Relaxed point defects in CuMg14AlO16 (Pmmm)

Each is one defect in a periodic cell, named by the atoms that it adds and removes. Nearby atoms may have rearranged, and its site needn't be the most stable one. Unless it was free, the lattice is the bulk crystal's, which may come from another functional.

Al in place of one O atom (Al5Cu4Mg56O63, charge -2, atomic moments summing to 0.5 μB), loosely relaxed in r2SCAN:
128
Lattice="8.3523 8.4042 0 8.3523 -8.4042 0 8.3523 0 -8.4683" pbc="T T T"
Mg 18.849 -6.087 -8.451
O 16.687 5.979 -8.463
Mg 8.419 -2.021 -6.466
Mg 8.425 2 -6.476
Mg 14.639 -4.205 -6.371
Mg 12.504 -2.08 -6.405
O 14.605 -2.088 -6.353
Mg 16.692 -2.081 -6.398
O 18.807 -2.077 -6.367
Mg 20.914 -2.087 -6.404
Mg 14.562 -0.004 -6.424
Mg 18.81 -0.004 -6.407
Mg 12.504 2.072 -6.402
O 14.604 2.08 -6.352
Mg 16.694 2.073 -6.395
O 18.807 2.069 -6.365
Mg 20.913 2.079 -6.402
Mg 14.639 4.197 -6.372
Mg 14.637 8.4 -6.372
O 14.642 -6.314 -6.348
O 12.55 -4.232 -6.298
O 16.71 -4.154 -6.301
Mg 18.797 -4.169 -6.333
O 16.711 4.146 -6.298
O 12.552 4.225 -6.3
Mg 18.798 4.167 -6.339
O 14.642 6.306 -6.348
O 10.466 -2.213 -6.229
O 10.468 2.227 -6.208
Mg 10.491 0.015 -6.143
O 16.691 -0.001 -6.127
O 20.924 -0.003 -6.086
O 12.568 -0.006 -5.98
O 8.306 -0.012 -5.892
O 12.555 -6.405 -4.275
Mg 18.799 -2.128 -4.277
O 16.704 -2 -4.307
Al 4.235 -0.005 -4.281
O 14.607 -0.004 -4.265
Al 16.639 -0.005 -4.326
O 18.834 -0.005 -4.333
O 16.705 1.999 -4.304
Mg 18.8 2.115 -4.271
O 12.557 6.4 -4.278
Mg 8.362 -4.205 -4.239
O 10.453 -4.207 -4.238
Mg 12.544 -4.206 -4.238
O 14.629 -4.206 -4.238
Mg 10.447 -2.124 -4.205
Mg 14.635 -2.118 -4.234
O 8.352 -2.008 -4.171
O 12.555 -2.008 -4.2
O 6.255 -0.005 -4.211
Al 8.287 -0.005 -4.15
Al 12.588 -0.005 -4.195
O 8.351 1.991 -4.171
O 12.557 1.995 -4.198
Mg 6.283 2.11 -4.24
Mg 10.447 2.119 -4.199
Mg 14.633 2.111 -4.235
Mg 8.363 4.198 -4.238
O 10.452 4.197 -4.239
Mg 12.542 4.199 -4.238
O 14.628 4.198 -4.238
Mg 14.634 6.286 -4.24
O 10.48 -0.004 -4.144
O 16.659 0.004 -2.585
O 4.217 -0.003 -2.496
O 12.572 -0.007 -2.39
O 8.339 -0.008 -2.349
Mg 18.843 -0.02 -2.335
O 10.468 6.165 -2.27
O 10.465 -6.202 -2.245
O 8.359 -4.158 -2.179
O 12.551 -4.182 -2.178
O 8.358 4.142 -2.176
O 12.553 4.168 -2.177
Mg 6.285 -4.206 -2.106
Mg 10.446 -4.177 -2.137
Mg 4.151 -2.08 -2.073
O 6.252 -2.089 -2.124
Mg 8.342 -2.083 -2.08
O 10.455 -2.079 -2.11
Mg 12.561 -2.088 -2.073
O 14.644 -2.098 -2.127
Mg 6.21 -0.005 -2.051
Mg 10.458 -0.006 -2.069
Mg 14.637 -0.004 -2.104
Mg 4.152 2.072 -2.073
O 6.253 2.078 -2.123
Mg 8.34 2.07 -2.079
O 10.455 2.067 -2.11
Mg 12.561 2.077 -2.073
O 14.64 2.09 -2.129
Mg 6.289 4.196 -2.105
Mg 10.445 4.159 -2.145
Mg 8.416 -6.389 -2.015
Mg 8.428 6.401 -1.994
Mg 6.286 -6.275 -0.004
O 8.33 -5.992 -0.014
O 6.267 -4.174 -0.004
Mg 8.34 -4.107 -0.003
O 10.457 -4.109 -0.002
O 4.211 -2.315 -0.002
O 12.561 -2.222 -0.005
Mg 6.215 -2.07 -0.004
O 8.342 -2.137 -0.006
Mg 10.462 -2.063 -0.004
Al 1.647 -0.005 -0.003
Cu 3.833 0.003 -0.003
O 6.106 -0.005 -0.004
Cu 8.255 -0.005 -0.004
O 10.433 -0.006 -0.004
Cu 12.405 -0.006 -0.005
O 14.382 -0.004 -0.004
Cu 16.245 0.012 -0.003
Mg 6.215 2.06 -0.004
O 8.342 2.125 -0.002
Mg 10.462 2.051 -0.003
O 12.559 2.213 -0.003
O 4.21 2.304 -0.006
Mg 8.341 4.095 -0.006
O 10.458 4.093 -0.006
Mg 4.214 4.237 -0.004
O 6.268 4.164 -0.004
Mg 12.565 4.157 -0.005
Mg 10.502 6.068 -0.025
Mg 6.292 6.27 -0.004

Mg in place of one Cu atom (Al8Cu7Mg113O128, charge +1), loosely relaxed in r2SCAN:
256
Lattice="8.3523 -8.4042 -8.4683 8.3523 8.4042 -8.4683 8.3523 -8.4042 8.4683" pbc="T T T"
Mg 14.614 -2.099 -12.706
O 16.705 -1.969 -12.738
O 14.637 0 -12.732
Mg 14.614 2.098 -12.706
O 12.536 0 -10.882
Mg 12.539 -6.316 -10.552
Mg 20.868 -6.317 -10.552
Mg 10.447 -4.201 -10.568
O 12.532 -4.203 -10.634
Mg 14.62 -4.199 -10.57
O 16.705 -4.193 -10.642
Mg 18.789 -4.199 -10.57
O 20.879 -4.203 -10.633
O 14.618 -2.087 -10.598
Mg 16.705 -2.073 -10.552
O 14.618 2.087 -10.598
Mg 10.446 4.202 -10.568
Mg 16.703 -6.319 -10.546
Mg 12.53 -2.081 -10.544
Mg 10.441 0.001 -10.537
Mg 14.624 0 -10.548
Mg 12.529 2.081 -10.544
O 8.353 -6.323 -8.468
Mg 10.469 -6.316 -8.469
Mg 14.626 -6.327 -8.468
Mg 18.783 -6.328 -8.468
Mg 22.941 -6.317 -8.468
O 12.533 -6.223 -8.468
O 16.704 -6.187 -8.468
O 20.877 -6.225 -8.468
Mg 8.352 -4.23 -8.468
O 10.434 -4.224 -8.468
Mg 12.535 -4.208 -8.468
O 14.616 -4.199 -8.468
Mg 16.704 -4.195 -8.468
O 18.793 -4.2 -8.468
Mg 20.874 -4.209 -8.468
O 8.352 -2.221 -8.468
O 12.526 -2.208 -8.468
O 16.705 -2.199 -8.468
Mg 10.438 -2.083 -8.468
Mg 14.617 -2.075 -8.468
Cu 8.352 0 -8.468
O 10.436 0 -8.468
Cu 12.527 0 -8.468
O 14.616 0 -8.468
Mg 10.438 2.083 -8.469
Mg 14.617 2.075 -8.468
O 8.352 2.221 -8.468
O 12.526 2.209 -8.469
Mg 8.352 4.23 -8.468
O 10.434 4.224 -8.468
O 8.353 6.324 -8.468
O 10.447 -10.492 -6.351
O 22.961 -10.492 -6.351
Mg 10.478 -8.404 -6.381
Mg 14.625 -8.404 -6.398
Mg 18.783 -8.404 -6.398
Mg 22.932 -8.404 -6.382
Mg 8.352 -6.296 -6.368
O 10.448 -6.316 -6.352
Mg 12.54 -6.316 -6.385
Mg 16.705 -6.319 -6.39
Mg 20.87 -6.317 -6.385
O 22.962 -6.315 -6.351
Mg 10.446 -4.201 -6.368
Mg 14.62 -4.199 -6.367
Mg 18.789 -4.2 -6.367
Mg 8.352 -2.086 -6.399
Mg 12.529 -2.081 -6.393
Mg 16.705 -2.073 -6.385
Mg 10.441 0 -6.4
Mg 14.624 0.001 -6.389
Mg 8.352 2.086 -6.399
Mg 12.53 2.081 -6.393
Mg 10.446 4.202 -6.368
Mg 8.352 6.295 -6.368
O 14.62 -10.495 -6.344
O 18.788 -10.495 -6.343
O 14.621 -6.312 -6.343
O 18.789 -6.313 -6.344
O 8.352 -4.217 -6.314
O 12.531 -4.203 -6.303
O 16.704 -4.193 -6.294
O 20.878 -4.203 -6.303
O 6.264 -2.092 -6.347
O 10.44 -2.092 -6.346
O 14.618 -2.087 -6.338
O 6.264 2.093 -6.346
O 10.441 2.092 -6.346
O 14.619 2.088 -6.338
O 8.352 4.216 -6.314
O 8.353 -8.405 -6.199
O 12.537 -8.404 -6.069
O 16.704 -8.404 -6.056
O 20.873 -8.404 -6.07
O 8.352 0 -6.061
O 12.536 0 -6.055
Al 8.352 -8.403 -4.277
O 10.419 -8.405 -4.264
O 8.353 -6.433 -4.27
Mg 16.705 -12.599 -4.231
Mg 10.444 -10.504 -4.237
Mg 14.619 -10.506 -4.234
Mg 18.791 -10.506 -4.233
O 12.53 -10.393 -4.236
O 16.705 -10.4 -4.226
O 20.88 -10.392 -4.236
Al 12.549 -8.404 -4.238
O 14.615 -8.404 -4.23
Al 16.704 -8.403 -4.234
O 18.793 -8.405 -4.23
Al 20.86 -8.404 -4.239
O 12.529 -6.415 -4.236
O 16.705 -6.407 -4.226
O 20.88 -6.416 -4.236
Mg 10.444 -6.306 -4.237
Mg 14.618 -6.303 -4.233
Mg 18.791 -6.303 -4.234
Mg 4.176 -4.202 -4.234
O 6.265 -4.206 -4.239
Mg 8.352 -4.195 -4.237
O 10.439 -4.206 -4.239
Mg 12.529 -4.202 -4.234
O 14.618 -4.199 -4.229
Mg 16.705 -4.207 -4.231
O 18.791 -4.2 -4.229
Mg 6.266 -2.102 -4.235
Mg 10.438 -2.102 -4.235
Mg 14.613 -2.099 -4.231
O 4.177 -1.988 -4.232
O 8.352 -1.995 -4.242
O 12.527 -1.988 -4.232
O 16.705 -1.969 -4.199
Al 4.196 0 -4.23
O 6.263 0 -4.238
Al 8.352 0.001 -4.234
O 10.441 -0.001 -4.239
Al 12.508 0 -4.23
O 14.638 0 -4.204
O 4.177 1.989 -4.232
O 8.352 1.997 -4.242
O 12.528 1.988 -4.232
Mg 6.266 2.101 -4.235
Mg 10.439 2.101 -4.235
Mg 14.614 2.099 -4.231
Mg 4.176 4.203 -4.234
O 6.266 4.205 -4.24
Mg 8.352 4.197 -4.237
O 10.439 4.205 -4.239
O 8.352 -8.405 -2.433
O 12.521 -8.404 -2.413
O 16.704 -8.404 -2.408
O 4.184 0 -2.399
O 8.352 0 -2.412
O 12.521 0 -2.399
O 16.705 -12.621 -2.154
O 4.179 -4.202 -2.165
O 8.352 -4.212 -2.174
O 12.526 -4.201 -2.165
O 16.705 -4.188 -2.154
Mg 16.704 -14.7 -2.1
Mg 14.611 -12.606 -2.1
O 10.439 -10.491 -2.129
Mg 12.527 -10.485 -2.076
O 14.617 -10.497 -2.122
Mg 16.705 -10.49 -2.069
O 18.793 -10.496 -2.122
Mg 10.433 -8.403 -2.08
Mg 14.615 -8.404 -2.069
Mg 8.352 -6.331 -2.083
O 10.439 -6.316 -2.13
Mg 12.527 -6.323 -2.076
O 14.616 -6.312 -2.122
Mg 16.704 -6.319 -2.069
O 18.792 -6.311 -2.122
Mg 6.268 -4.205 -2.102
Mg 10.437 -4.204 -2.101
Mg 14.611 -4.202 -2.1
O 2.096 -2.088 -2.117
Mg 4.188 -2.088 -2.083
O 6.268 -2.091 -2.125
Mg 8.352 -2.086 -2.078
O 10.436 -2.091 -2.124
Mg 12.517 -2.088 -2.083
O 14.61 -2.088 -2.117
Mg 16.705 -2.109 -2.1
Mg 2.125 0.001 -2.087
Mg 6.273 0 -2.07
Mg 10.431 0.001 -2.07
Mg 14.58 0 -2.086
O 2.094 2.089 -2.117
O 6.267 2.092 -2.124
O 10.435 2.092 -2.125
O 14.608 2.088 -2.117
O 14.622 -12.629 0
O 12.53 -10.613 0
Mg 10.44 -10.479 0
Mg 14.619 -10.488 0
Cu 8.352 -8.404 0
O 10.442 -8.404 0
Cu 12.53 -8.404 0
O 14.62 -8.404 0
Mg 10.44 -6.329 0
Mg 14.619 -6.321 0
O 8.352 -6.205 0
O 12.53 -6.195 0
Mg 4.183 -4.196 0
O 6.263 -4.205 0
Mg 8.352 -4.209 0
O 10.441 -4.204 0
Mg 12.521 -4.195 0
O 14.622 -4.18 0
O 4.18 -2.181 0
O 8.352 -2.217 0
O 12.524 -2.179 0
Mg 2.117 -2.088 0
Mg 6.273 -2.077 0
Mg 10.43 -2.077 0
Mg 14.588 -2.088 0
Mg 0 0 0
O 1.991 0 0
Cu 4.158 0.001 -0.001
O 6.279 0 0
Cu 8.35 0 0
O 10.422 0 0
Cu 12.543 0 0
O 14.715 0 0
Mg 14.611 -12.606 2.1
O 10.439 -10.491 2.13
Mg 12.527 -10.485 2.076
Mg 10.433 -8.404 2.08
Mg 14.615 -8.404 2.069
Mg 8.353 -6.331 2.083
O 10.439 -6.317 2.129
Mg 12.528 -6.323 2.076
Mg 6.268 -4.204 2.101
Mg 10.437 -4.204 2.101
Mg 14.611 -4.202 2.1
Mg 4.187 -2.088 2.083
Mg 8.351 -2.086 2.078
Mg 12.516 -2.088 2.083
O 4.179 -4.202 2.165
O 8.352 -4.212 2.174
O 12.526 -4.201 2.165
O 8.352 -8.405 2.433
O 12.521 -8.404 2.413
Mg 10.444 -10.504 4.237
Mg 10.444 -6.306 4.237
Mg 4.176 -4.202 4.234
O 6.265 -4.206 4.239
O 10.439 -4.206 4.239
Al 8.352 -8.403 4.277
O 10.419 -8.405 4.264
O 8.353 -6.433 4.27
O 8.353 -8.405 6.199

Mg in place of one Al atom (Al7Cu8Mg113O128, charge -1), loosely relaxed in r2SCAN:
256
Lattice="8.3523 -8.4042 -8.4683 8.3523 8.4042 -8.4683 8.3523 -8.4042 8.4683" pbc="T T T"
Mg 12.528 -4.2 -12.703
Mg 16.705 -4.194 -12.703
Mg 14.628 -2.102 -12.703
O 16.704 -2.111 -12.703
Mg 18.781 -2.102 -12.703
Al 12.566 0 -12.704
O 14.506 0 -12.702
Mg 12.528 4.199 -12.703
O 12.512 0 -10.871
Mg 10.439 -4.202 -10.567
O 12.526 -4.207 -10.635
Mg 14.617 -4.203 -10.57
O 16.704 -4.217 -10.623
Mg 18.792 -4.203 -10.57
O 20.882 -4.207 -10.635
O 14.61 -2.094 -10.59
Mg 16.705 -2.077 -10.559
O 14.61 2.094 -10.59
Mg 10.439 4.202 -10.567
Mg 12.528 -6.323 -10.544
Mg 16.705 -6.323 -10.544
Mg 20.882 -6.323 -10.544
Mg 12.526 -2.084 -10.548
Mg 10.441 0 -10.548
Mg 14.625 0 -10.541
Mg 12.526 2.083 -10.548
Cu 12.537 -8.404 -8.46
Cu 16.705 -8.404 -8.464
Cu 20.872 -8.404 -8.46
Mg 10.439 -6.33 -8.467
Mg 14.616 -6.326 -8.468
Mg 18.793 -6.326 -8.468
Mg 22.97 -6.33 -8.467
O 12.53 -6.193 -8.467
O 16.705 -6.201 -8.465
O 20.879 -6.193 -8.467
Mg 8.352 -4.199 -8.466
O 10.44 -4.203 -8.468
Mg 12.529 -4.203 -8.469
O 14.618 -4.203 -8.468
Mg 16.705 -4.202 -8.471
O 18.792 -4.204 -8.468
O 12.527 -2.214 -8.47
O 16.705 -2.207 -8.463
Mg 10.442 -2.079 -8.469
Mg 14.616 -2.076 -8.47
O 10.45 0 -8.472
Cu 12.523 0 -8.477
O 14.585 0 -8.458
Mg 10.442 2.079 -8.469
Mg 14.616 2.076 -8.47
O 12.527 2.214 -8.47
Mg 8.352 4.199 -8.466
O 10.44 4.203 -8.469
Cu 8.352 -8.404 -8.409
Mg 10.432 -8.404 -6.395
Mg 14.616 -8.404 -6.389
Mg 18.792 -8.404 -6.389
Mg 22.978 -8.404 -6.395
Mg 8.352 -6.328 -6.379
Mg 12.532 -6.322 -6.388
Mg 16.704 -6.321 -6.389
Mg 20.878 -6.322 -6.389
Mg 10.44 -4.2 -6.367
Mg 14.617 -4.2 -6.369
Mg 18.792 -4.2 -6.369
Mg 8.353 -2.082 -6.393
Mg 12.53 -2.082 -6.394
Mg 16.705 -2.079 -6.396
Mg 10.441 0 -6.397
Mg 14.618 0 -6.4
Mg 8.352 2.082 -6.393
Mg 12.529 2.082 -6.394
Mg 10.44 4.199 -6.367
Mg 8.353 6.328 -6.378
O 10.448 -10.499 -6.347
O 14.62 -10.497 -6.346
O 18.79 -10.497 -6.346
O 22.962 -10.499 -6.347
O 10.447 -6.309 -6.347
O 14.62 -6.312 -6.346
O 18.789 -6.312 -6.346
O 22.962 -6.31 -6.347
O 8.352 -4.188 -6.314
O 12.531 -4.2 -6.302
O 16.704 -4.202 -6.301
O 6.262 -2.087 -6.346
O 10.443 -2.086 -6.346
O 14.617 -2.089 -6.344
O 6.262 2.086 -6.346
O 10.443 2.086 -6.346
O 14.616 2.089 -6.344
O 8.352 4.188 -6.314
O 8.352 -8.404 -6.196
O 12.545 -8.404 -6.067
O 16.705 -8.404 -6.062
O 20.864 -8.404 -6.067
O 8.352 0 -6.062
O 12.529 0 -6.056
Mg 12.53 -12.604 -4.234
Mg 14.614 -10.501 -4.234
Mg 18.795 -10.501 -4.234
O 12.533 -10.411 -4.234
O 16.704 -10.4 -4.234
O 20.876 -10.411 -4.234
Mg 8.353 -8.404 -4.234
O 10.551 -8.404 -4.234
Al 12.492 -8.404 -4.235
O 14.635 -8.404 -4.235
Al 16.705 -8.404 -4.232
O 18.774 -8.404 -4.235
O 12.533 -6.397 -4.234
O 16.704 -6.408 -4.234
O 20.876 -6.397 -4.234
Mg 6.276 -6.302 -4.234
O 8.352 -6.293 -4.235
Mg 10.428 -6.302 -4.235
Mg 14.614 -6.308 -4.234
Mg 18.795 -6.308 -4.234
O 6.255 -4.188 -4.234
Mg 8.353 -4.21 -4.234
O 10.451 -4.188 -4.234
Mg 12.53 -4.205 -4.235
O 14.619 -4.2 -4.234
Mg 16.705 -4.2 -4.234
O 18.791 -4.2 -4.234
Mg 6.263 -2.099 -4.234
Mg 10.441 -2.098 -4.234
Mg 14.617 -2.099 -4.234
O 8.352 -1.987 -4.234
O 12.531 -1.989 -4.235
O 16.704 -1.992 -4.234
Al 4.172 0 -4.232
O 6.265 0 -4.235
Al 8.352 0 -4.234
O 10.44 0 -4.235
Al 12.532 0 -4.232
O 14.618 0 -4.234
O 8.352 1.987 -4.234
O 12.531 1.989 -4.235
Mg 6.263 2.098 -4.234
Mg 10.441 2.098 -4.234
O 6.255 4.188 -4.234
O 10.451 4.188 -4.234
O 12.544 -8.404 -2.403
O 16.704 -8.404 -2.403
O 4.176 0 -2.407
O 8.352 0 -2.406
O 12.528 0 -2.407
O 8.352 -8.404 -2.272
O 16.704 -12.607 -2.168
O 4.174 -4.197 -2.167
O 8.352 -4.188 -2.155
O 12.53 -4.197 -2.167
O 16.704 -4.202 -2.168
Mg 16.705 -14.73 -2.071
Mg 14.617 -12.606 -2.099
O 10.448 -10.498 -2.122
Mg 12.532 -10.488 -2.08
O 14.619 -10.496 -2.123
Mg 16.705 -10.488 -2.079
O 18.79 -10.495 -2.123
Mg 10.432 -8.404 -2.073
Mg 14.615 -8.404 -2.08
Mg 8.353 -6.327 -2.09
O 10.448 -6.31 -2.122
Mg 12.532 -6.321 -2.08
O 14.62 -6.312 -2.123
Mg 16.705 -6.321 -2.079
O 18.791 -6.312 -2.123
Mg 6.264 -4.201 -2.102
Mg 10.44 -4.201 -2.102
Mg 14.617 -4.202 -2.099
Mg 4.175 -2.081 -2.075
O 6.263 -2.087 -2.122
Mg 8.352 -2.082 -2.076
O 10.441 -2.087 -2.122
Mg 12.529 -2.081 -2.075
O 14.617 -2.09 -2.124
Mg 16.705 -2.079 -2.072
Mg 2.086 0 -2.068
Mg 6.264 0 -2.072
Mg 10.441 0 -2.072
Mg 14.618 0 -2.068
O 6.264 2.087 -2.122
O 10.442 2.087 -2.122
O 14.617 2.09 -2.124
Cu 8.352 -8.404 -0.059
O 16.704 -14.598 -0.005
Mg 12.529 -12.607 -0.001
O 14.618 -12.607 0
O 12.529 -10.619 -0.002
O 16.704 -10.603 -0.004
Mg 10.44 -10.48 -0.002
Mg 14.615 -10.483 -0.001
O 10.472 -8.404 0.01
Cu 12.534 -8.404 -0.008
O 14.606 -8.404 -0.003
Cu 16.705 -8.404 -0.004
Mg 10.44 -6.328 -0.002
Mg 14.615 -6.325 -0.001
O 8.352 -6.197 0.005
O 12.529 -6.19 -0.002
O 16.704 -6.206 -0.004
Mg 4.176 -4.202 -0.001
O 6.265 -4.201 0
Mg 8.352 -4.202 -0.003
O 10.44 -4.201 0
Mg 12.529 -4.201 -0.001
O 14.617 -4.201 0
O 4.178 -2.212 0.001
O 8.352 -2.203 0.003
O 12.526 -2.211 0.001
O 16.704 -2.211 -0.005
Mg 2.087 -2.075 0.001
Mg 6.264 -2.079 0.001
Mg 10.441 -2.079 0.001
Mg 14.617 -2.074 0.001
O 2.116 0 -0.009
O 6.264 0 0.002
O 10.441 0 0.002
O 14.588 0 -0.01
Mg 14.617 -12.604 2.101
O 10.441 -10.493 2.124
Mg 12.528 -10.487 2.074
Mg 10.439 -8.404 2.069
Mg 14.616 -8.405 2.071
Mg 8.352 -6.325 2.072
O 10.44 -6.315 2.124
Mg 12.528 -6.322 2.074
Mg 6.265 -4.204 2.099
Mg 10.439 -4.204 2.1
Mg 14.617 -4.205 2.101
Mg 4.18 -2.082 2.08
Mg 8.353 -2.083 2.079
Mg 12.526 -2.082 2.08
O 12.526 -12.604 2.166
O 4.178 -4.204 2.166
O 8.352 -4.202 2.168
O 12.526 -4.204 2.166
O 8.352 -8.404 2.407
O 12.527 -8.404 2.412
Mg 10.44 -10.504 4.234
O 12.526 -10.393 4.234
Al 8.352 -8.404 4.233
O 10.439 -8.404 4.234
O 8.352 -6.412 4.234
O 12.526 -6.415 4.233
Mg 6.265 -6.305 4.234
Mg 10.44 -6.305 4.234
O 6.267 -4.204 4.234
Mg 8.353 -4.204 4.234
O 10.439 -4.204 4.234
O 8.352 -8.404 6.058
O 10.44 -10.494 6.344
O 10.441 -6.313 6.344
